Relaxed structures: P21/m ZrS3(001) on I-42d CuAlS2(110)

2 cells of ZrS3(001) on 1 of CuAlS2(110), with [110] along [1-11]; the film is strained by +2.6% and +1.6% in the plane and −1.1% along its normal. The learned potential PET-MAD placed the film on the substrate, for up to three pairs of terminations. DFT then relaxed up to 6 Å on each side of the interface, with the rest of the substrate held and the rest of the film rigid, and the same atoms of each slab alone.

The interface (10 Al, 10 Cu, 56 S and 12 Zr atoms), relaxed in r2SCAN+rVV10:
88
Lattice="6.4192 0 0 -2.0808 6.0726 0 0 0 57.6" pbc="T T F"
S -0.998 5.329 7.295
S 3.221 2.352 7.667
Cu 2.865 0.174 8.205
Al 5.089 3.421 8.216
Cu -1.885 5.835 9.315
S 0.036 2.184 9.476
Al 2.129 3.019 9.497
S 2.254 5.283 9.567
Cu 5.379 3.022 11.322
Al 3.233 0.011 11.363
S 3.211 2.269 11.362
S -0.983 5.323 11.391
Al 0 0 13.235
Cu 2.169 3.036 13.235
S 2.205 5.333 13.21
S 0.008 2.257 13.259
Cu 3.21 0 15.101
S 3.246 2.297 15.125
Al -1.04 3.036 15.101
S -1.033 5.293 15.076
S 0.036 2.297 16.942
Cu 0 0 16.966
Al 2.169 3.036 16.966
S 2.177 5.293 16.991
Al 3.21 0 18.832
S 3.217 2.257 18.808
Cu -1.04 3.036 18.832
S -1.004 5.333 18.857
Al 0.004 0.006 20.706
S 0.006 2.265 20.71
Cu 2.181 3.015 20.724
S 2.216 5.318 20.656
S 3.255 2.263 22.617
Al -1.04 3.037 22.564
S -1.017 5.302 22.55
Cu 1.165 6.016 22.557
Al 2.039 3.267 24.218
Cu 6.35 0.016 24.38
S 0.023 2.33 24.391
S 2.128 5.405 24.488
S 2.683 2.706 26.636
S -1.51 5.693 26.592
S 4.343 1.507 26.95
S 0.154 4.519 27.025
Zr 4.527 3.7 28.348
Zr 2.34 0.632 28.361
S 0.23 2.15 29.229
S 2.411 5.2 29.231
S 3.425 2.174 30.188
S -0.821 5.202 30.205
Zr 5.565 0.641 31.079
Zr 1.315 3.678 31.079
S 1.071 1.558 32.618
S -0.605 2.766 32.623
S 3.24 4.594 32.618
S 1.565 5.802 32.623
S 3.308 2.244 35.637
S -0.942 5.281 35.637
S 5.885 0.418 35.658
S 1.635 3.454 35.658
Zr 1.392 1.326 37.191
Zr 3.561 4.362 37.191
S -0.732 2.847 38.078
S 1.437 5.883 38.078
S 2.477 2.845 39.034
S -1.773 5.881 39.034
Zr 4.601 1.33 39.922
Zr 0.351 4.366 39.922
S 2.682 0.417 41.466
S 0.107 2.246 41.461
S 4.851 3.454 41.466
S 2.277 5.282 41.461
S 4.922 1.106 44.501
S 2.345 2.933 44.48
S 0.672 4.142 44.501
S -1.905 5.969 44.48
Zr 0.429 2.014 46.034
Zr 2.598 5.05 46.034
S 2.554 0.494 46.933
S 4.723 3.53 46.933
S 5.762 0.496 47.868
S 1.512 3.532 47.868
Zr 3.636 2.016 48.771
Zr -0.614 5.053 48.771
S 1.71 1.101 50.312
S -0.863 2.935 50.32
S 3.879 4.137 50.312
S 1.306 5.971 50.32

The strained slab of P21/m ZrS3(001) alone (36 S and 12 Zr atoms), relaxed in r2SCAN+rVV10:
48
Lattice="6.4192 0 0 -2.0808 6.0726 0 0 0 38.4" pbc="T T F"
S 4.278 1.558 7.45
S 0.028 4.594 7.45
S 2.595 2.762 7.454
S -1.655 5.798 7.454
Zr 2.354 0.64 8.996
Zr 4.523 3.677 8.996
S 0.228 2.159 9.882
S 2.398 5.195 9.882
S 3.439 2.158 10.838
S -0.812 5.194 10.838
Zr 5.563 0.639 11.723
Zr 1.313 3.676 11.723
S 1.069 1.556 13.262
S -0.606 2.763 13.267
S 3.238 4.592 13.262
S 1.563 5.8 13.267
S 5.883 0.416 16.302
S 3.307 2.242 16.281
S 1.633 3.452 16.302
S -0.943 5.279 16.281
Zr 1.39 1.324 17.834
Zr 3.559 4.36 17.834
S -0.734 2.845 18.722
S 1.435 5.881 18.722
S 2.475 2.843 19.677
S -1.775 5.879 19.677
Zr 4.6 1.328 20.566
Zr 0.35 4.364 20.566
S 2.68 0.415 22.11
S 0.106 2.244 22.105
S 4.849 3.452 22.11
S 2.275 5.28 22.105
S 4.92 1.104 25.145
S 2.343 2.93 25.124
S 0.67 4.14 25.145
S -1.907 5.967 25.124
Zr 0.427 2.012 26.677
Zr 2.596 5.048 26.677
S 2.552 0.492 27.576
S 4.721 3.528 27.576
S 5.761 0.494 28.511
S 1.511 3.53 28.511
Zr 3.634 2.014 29.415
Zr -0.616 5.051 29.415
S 1.708 1.099 30.955
S -0.865 2.933 30.964
S 3.878 4.135 30.955
S 1.304 5.969 30.964
